Relaxed surfaces of SbFeO3 (Pnma)

Miller indices refer to the conventional cell with roughly a = 5.8 Å, b = 7.6 Å, c = 5.2 Å. A slab's termination, or an adsorbate's site, needn't be the most stable one. Unless it was free, the lattice is the bulk crystal's, which may come from another functional.

A (102) slab (20 Fe, 60 O and 20 Sb atoms), relaxed in r2SCAN+U with the first 32 atoms held:
100
Lattice="7.6894 0 0 0 12.7326 0 0 0 26.3149" pbc="T T F"
O 4.257 9.925 11.086
O 7.277 9.925 11.086
O 5.767 2.637 11.295
O 5.767 5.808 11.268
Fe 0 5.934 11.954
Fe 3.845 5.934 11.954
Sb 5.767 12.149 11.954
Sb 1.922 12.45 11.954
O 1.922 6.059 12.64
O 1.922 9.23 12.613
O 0.412 1.942 12.822
O 3.433 1.942 12.822
Sb 1.922 3.399 13.043
O 4.257 7.669 13.115
O 7.277 7.669 13.115
Fe 0 9.667 13.157
Fe 3.845 9.667 13.157
O 0.412 11.665 13.2
O 3.433 11.665 13.2
Sb 5.767 3.202 13.271
O 4.257 4.658 13.493
O 7.277 4.658 13.493
O 5.767 0.541 13.675
O 5.767 10.103 13.702
Fe 0 0.667 14.361
Fe 3.845 0.667 14.361
Sb 5.767 6.883 14.361
Sb 1.922 7.184 14.361
O 1.922 0.793 15.047
O 1.922 3.964 15.02
O 0.412 9.409 15.229
O 3.433 9.409 15.229
Sb 1.951 10.697 7.268
Sb 5.811 0.774 7.906
Fe 3.904 3.882 8.021
O 2.014 4.011 8.049
O 0.609 12.258 8.009
O 3.11 12.295 8.042
Sb 1.668 1.272 8.106
O 4.636 5.718 8.155
O 2.114 6.957 8.254
O 0.508 9.734 8.34
O 7.438 5.779 8.449
O 3.326 9.679 8.395
Fe 3.945 7.479 8.516
Fe 0.009 7.823 8.481
O 7.282 1.861 8.745
O 4.43 2.068 8.715
O 5.721 8.266 8.853
O 5.759 11.786 8.972
Sb 1.572 5.361 9.341
Sb 6.043 4.805 9.474
Fe 3.898 11.257 9.5
Fe 7.62 11.199 9.594
O 1.941 1.752 10.053
O 1.935 11.203 10.38
O 3.089 4.795 10.526
O 0.775 6.911 10.476
O 3.677 7.438 10.485
O 0.288 4.27 10.563
Sb 2.05 8.83 10.625
Fe 3.9 2.002 10.664
Fe 7.655 2.094 10.711
O 4.202 0.166 10.78
O 7.35 0.174 10.841
Sb 5.688 8.458 10.853
O 0.357 6.434 15.535
O 3.506 6.426 15.474
Sb 1.843 10.875 15.463
Fe 3.81 4.506 15.603
Fe 0.055 4.599 15.651
Sb 5.895 10.503 15.69
O 6.934 1.806 15.789
O 4.133 2.331 15.752
O 7.522 11.896 15.83
O 4.62 12.423 15.84
O 5.779 8.131 15.935
O 5.785 4.848 16.262
Fe 3.776 8.135 16.721
Sb 2.198 1.796 16.84
Fe 0.053 8.077 16.815
Sb 5.417 1.241 16.974
O 1.914 7.549 17.342
O 1.876 11.067 17.462
O 0.585 4.532 17.6
O 3.438 4.74 17.57
Fe 3.854 11.511 17.834
Fe 0.101 11.855 17.799
O 3.593 0.822 17.866
O 7.17 9.654 17.919
O 4.353 9.6 17.975
O 5.959 12.377 18.061
O 0.791 0.883 18.16
Sb 5.512 5.329 18.209
O 5.858 2.591 18.266
Fe 0.059 2.718 18.295
O 6.955 7.038 18.273
O 4.453 7.076 18.305
Sb 1.966 5.827 18.408
Sb 5.796 8.636 19.046

A (102) slab (20 Fe, 60 O and 20 Sb atoms, net moment 2 μB), relaxed in r2SCAN+U with the first 38 atoms held:
100
Lattice="7.6894 0 0 0 12.7326 0 0 0 27.0006" pbc="T T F"
O 5.767 2.637 11.294
O 5.767 5.808 11.268
Fe 0 5.934 11.954
Fe 3.845 5.934 11.954
Sb 5.767 12.149 11.953
Sb 1.922 12.45 11.954
O 1.922 6.059 12.64
O 1.922 9.23 12.613
O 0.412 1.942 12.822
O 3.433 1.942 12.822
Sb 1.922 3.399 13.043
O 4.257 7.669 13.114
O 7.277 7.669 13.114
Fe 0 9.667 13.157
Fe 3.845 9.667 13.157
O 0.412 11.665 13.2
O 3.433 11.665 13.2
Sb 5.767 3.202 13.271
O 4.257 4.658 13.492
O 7.277 4.658 13.492
O 5.767 0.541 13.674
O 5.767 10.103 13.701
Fe 0 0.667 14.361
Fe 3.845 0.667 14.361
Sb 5.767 6.883 14.36
Sb 1.922 7.184 14.361
O 1.922 0.793 15.047
O 1.922 3.964 15.02
O 0.412 9.409 15.229
O 3.433 9.409 15.229
O 4.257 2.403 15.521
O 7.277 2.403 15.521
Sb 1.922 10.865 15.45
Fe 0 4.401 15.564
Fe 3.845 4.401 15.564
O 0.412 6.398 15.607
O 3.433 6.398 15.607
Sb 5.767 10.669 15.678
Sb 1.922 10.562 7.315
Sb 5.801 0.797 7.905
O 0.63 12.128 8.029
Sb 1.72 1.134 8.13
O 3.098 12.17 8.068
O 4.396 5.792 8.232
O 7.204 5.842 8.237
O 0.508 9.55 8.397
O 3.316 9.56 8.449
Fe 3.886 7.516 8.634
O 7.339 1.809 8.724
O 1.957 6.819 8.725
Fe 0.088 7.557 8.682
O 4.467 1.906 8.786
O 5.77 8.214 8.975
O 5.766 11.725 8.95
Sb 1.936 4.785 9.164
Sb 5.82 4.853 9.23
Fe 3.977 11.259 9.532
Fe 7.55 11.103 9.577
O 1.93 1.759 10.034
O 1.844 11.112 10.412
Fe 3.933 2.082 10.615
O 0.497 4.447 10.595
O 3.348 4.469 10.6
O 0.016 7.369 10.595
O 3.802 7.39 10.567
Fe 7.608 2.097 10.694
Sb 2.192 8.975 10.654
O 4.154 0.14 10.804
O 7.318 0.16 10.826
Sb 5.842 8.253 10.926
O 4.112 9.885 11.082
O 7.092 9.927 11.108
O 5.774 8.216 15.835
O 7.266 12.08 15.839
O 4.259 12.053 15.862
O 5.766 4.898 16.251
Sb 5.767 1.587 16.763
Fe 0.177 8.126 16.753
Fe 3.664 8.125 16.751
Sb 1.918 1.742 16.851
O 1.923 8.069 17.255
O 1.919 11.316 17.428
O 0.37 4.415 17.607
O 3.469 4.415 17.607
O 4.367 9.789 17.816
O 7.187 9.776 17.837
Fe 3.928 11.764 17.843
Fe 7.583 11.758 17.834
O 0.442 0.92 18.048
O 3.391 0.922 18.056
Sb 5.765 5.582 18.174
O 4.523 7.197 18.268
O 7.009 7.193 18.271
O 5.762 12.042 18.32
O 5.766 2.701 18.476
Sb 1.92 5.191 18.584
Fe 0.061 2.746 18.886
Fe 3.78 2.747 18.886
Sb 5.768 8.832 18.948
O 1.919 3.359 19.5

A (010) slab (16 Fe, 48 O and 16 Sb atoms), relaxed in r2SCAN+U with the first 36 atoms held:
80
Lattice="5.7902 0 0 0 10.5859 0 0 0 29.6588" pbc="T T F"
Fe 0 0 11.397
Fe 2.895 2.646 11.397
Fe 0 5.293 11.397
Fe 2.895 7.939 11.397
O 1.799 0.869 11.809
O 4.694 1.777 11.809
O 1.799 6.162 11.809
O 4.694 7.07 11.809
Sb 3.032 0.063 13.319
Sb 0.137 2.584 13.319
O 2.724 3.323 13.319
O 5.619 4.617 13.319
Sb 3.032 5.356 13.319
Sb 0.137 7.877 13.319
O 2.724 8.616 13.319
O 5.619 9.91 13.319
O 1.799 0.869 14.829
O 4.694 1.777 14.829
O 1.799 6.162 14.829
O 4.694 7.07 14.829
Fe 0 0 15.242
Fe 2.895 2.646 15.242
Fe 0 5.293 15.242
Fe 2.895 7.939 15.242
O 1.096 3.516 15.654
O 3.991 4.424 15.654
O 1.096 8.809 15.654
O 3.991 9.717 15.654
O 0.171 0.676 17.164
O 3.066 1.97 17.164
Sb 5.654 2.709 17.164
Sb 2.758 5.23 17.164
O 0.171 5.969 17.164
O 3.066 7.263 17.164
Sb 5.654 8.002 17.164
Sb 2.758 10.523 17.164
O 1.618 1.057 7.376
O 1.618 6.35 7.376
O 3.761 4.581 7.538
O 3.761 9.874 7.538
Fe 2.37 2.94 7.552
Fe 2.37 8.233 7.552
Fe 5.643 0.064 7.661
Fe 5.643 5.357 7.661
O 0.505 3.49 8.169
O 0.505 8.783 8.169
Sb 2.677 0.252 8.915
O 3.649 2.066 8.941
Sb 2.677 5.545 8.915
O 3.649 7.359 8.941
O 0.135 0.875 9.584
O 0.135 6.168 9.584
Sb 5.431 2.733 9.763
Sb 5.431 8.026 9.763
O 4.328 4.138 10.576
O 4.328 9.431 10.576
O 1.046 3.48 10.926
O 1.046 8.773 10.926
O 1.142 3.375 18.613
O 1.142 8.668 18.613
O 3.887 4.438 18.73
O 3.887 9.731 18.73
Fe 2.772 2.608 19.105
Fe 0.248 5.182 19.141
Fe 2.772 7.901 19.105
Fe 0.248 10.475 19.141
O 2.021 0.856 19.632
O 2.021 6.149 19.632
O 4.552 1.716 19.928
O 4.552 7.009 19.928
Sb 3.517 0.013 20.594
Sb 3.517 5.306 20.594
O 5.305 4.554 20.9
O 5.305 9.847 20.9
O 2.885 3.498 21.074
O 2.885 8.791 21.074
Sb 4.622 2.611 21.796
Sb 4.622 7.904 21.796
O 3.397 1.007 22.215
O 3.397 6.3 22.215

A (001) slab (8 Fe, 24 O and 8 Sb atoms), relaxed in r2SCAN+U with the first 16 atoms held:
40
Lattice="5.7902 0 0 0 7.6894 0 0 0 23.958" pbc="T T F"
O 2.724 5.767 9.979
Sb 5.654 1.922 10.593
Fe 2.895 0 10.656
Fe 2.895 3.845 10.656
Sb 0.137 5.767 10.719
O 3.066 1.922 11.332
O 4.694 4.257 11.525
O 4.694 7.277 11.525
O 1.799 4.257 12.433
O 1.799 7.277 12.433
O 0.171 1.922 12.626
Sb 3.032 5.767 13.239
Fe 0 0 13.302
Fe 0 3.845 13.302
Sb 2.758 1.922 13.365
O 5.619 5.767 13.979
O 1.627 4.338 7.243
O 1.626 7.196 7.243
O 5.546 1.922 7.502
Sb 3.536 1.922 7.644
Sb 2.872 5.767 7.797
Fe 0.168 0.013 8.203
Fe 0.169 3.832 8.203
O 5.525 5.767 8.762
O 3.921 0.394 8.868
O 3.921 3.451 8.868
O 1.125 0.452 9.838
O 1.125 3.393 9.838
O 4.02 0.452 14.12
O 4.02 3.393 14.12
O 1.026 0.394 15.09
O 1.026 3.451 15.09
O 2.63 5.767 15.197
Fe 3.064 0.012 15.755
Fe 3.064 3.832 15.755
Sb 5.767 5.767 16.161
Sb 0.641 1.922 16.314
O 2.651 1.922 16.456
O 4.522 4.338 16.715
O 4.522 7.196 16.715

A (201) slab (20 Fe, 60 O and 20 Sb atoms), relaxed in r2SCAN+U with the first 32 atoms held:
100
Lattice="7.6894 0 0 0 12.066 0 0 0 26.9798" pbc="T T F"
O 1.922 1.444 11.424
O 0.412 5.677 11.494
O 3.433 5.677 11.494
O 1.922 8.612 12.045
Sb 1.922 3.375 12.13
Fe 0 9.287 12.22
Fe 3.845 9.287 12.22
Sb 5.767 3.134 12.31
O 5.767 9.963 12.395
O 4.257 0.832 12.946
O 7.277 0.832 12.946
O 5.767 5.065 13.016
Sb 1.922 11.62 13.34
O 4.257 7.661 13.381
O 7.277 7.661 13.381
Fe 0 5.576 13.49
Fe 3.845 5.576 13.49
O 0.412 3.491 13.598
O 3.433 3.491 13.598
Sb 5.767 11.599 13.64
O 1.922 6.088 13.964
O 0.412 10.321 14.034
O 3.433 10.321 14.034
O 1.922 1.19 14.585
Sb 1.922 8.019 14.67
Fe 0 1.865 14.76
Fe 3.845 1.865 14.76
Sb 5.767 7.777 14.85
O 5.767 2.54 14.935
O 4.257 5.476 15.486
O 7.277 5.476 15.486
O 5.767 9.709 15.556
O 5.747 1.024 7.418
Sb 5.642 5.835 7.604
Fe 4.23 0.001 7.779
O 5.684 7.828 7.807
O 7.473 3.509 7.997
Sb 1.776 2.378 8.09
O 7.403 9.985 8.106
O 4.171 10.155 8.114
O 0.087 6.253 8.291
O 4.773 3.494 8.432
O 3.716 6.209 8.368
Fe 3.783 8.168 8.42
Fe 7.552 8.13 8.479
O 1.884 8.687 8.678
Sb 6.228 2.228 8.818
Sb 1.353 10.652 8.898
O 3.198 1.149 8.972
O 0.388 1.258 9.091
O 1.995 3.937 9.359
Fe 0.156 4.769 9.513
Fe 3.848 4.561 9.706
O 5.793 5.553 9.691
Sb 5.315 10.403 9.799
O 5.794 0.937 10.337
O 4.446 8.44 10.263
O 6.95 3.266 10.547
O 7.288 8.202 10.465
Sb 1.894 6.965 10.848
O 0.482 10.893 10.813
O 3.73 11.075 10.831
Fe 3.776 0.985 10.872
Fe 0.097 0.715 11.029
O 4.127 3.08 11.037
Sb 5.773 6.98 11.147
Sb 1.928 4.172 15.833
O 0.282 8.072 15.943
Fe 3.941 10.438 15.951
O 7.574 0.077 16.149
Sb 5.738 4.188 16.132
Fe 7.621 10.168 16.108
O 4.327 0.26 16.167
O 3.105 7.886 16.433
O 3.443 2.951 16.515
O 1.949 10.215 16.642
O 0.601 2.712 16.717
Sb 1.47 0.75 17.181
O 1.948 5.6 17.289
Fe 0.004 6.592 17.274
Fe 4.001 6.384 17.467
O 5.839 7.216 17.621
O 4.233 9.894 17.889
O 7.042 10.003 18.008
Sb 5.198 0.5 18.082
Sb 2.383 8.925 18.162
O 5.728 2.466 18.302
Fe 3.707 3.023 18.501
O 0.928 7.659 18.548
Fe 7.627 2.985 18.56
O 7.56 4.944 18.613
O 3.932 4.899 18.689
O 0.327 0.997 18.866
O 3.558 1.168 18.874
Sb 5.621 8.775 18.89
O 3.629 7.643 18.983
O 1.839 3.324 19.173
Fe 0.385 11.152 19.2
Sb 1.797 5.318 19.376
O 1.902 10.128 19.561
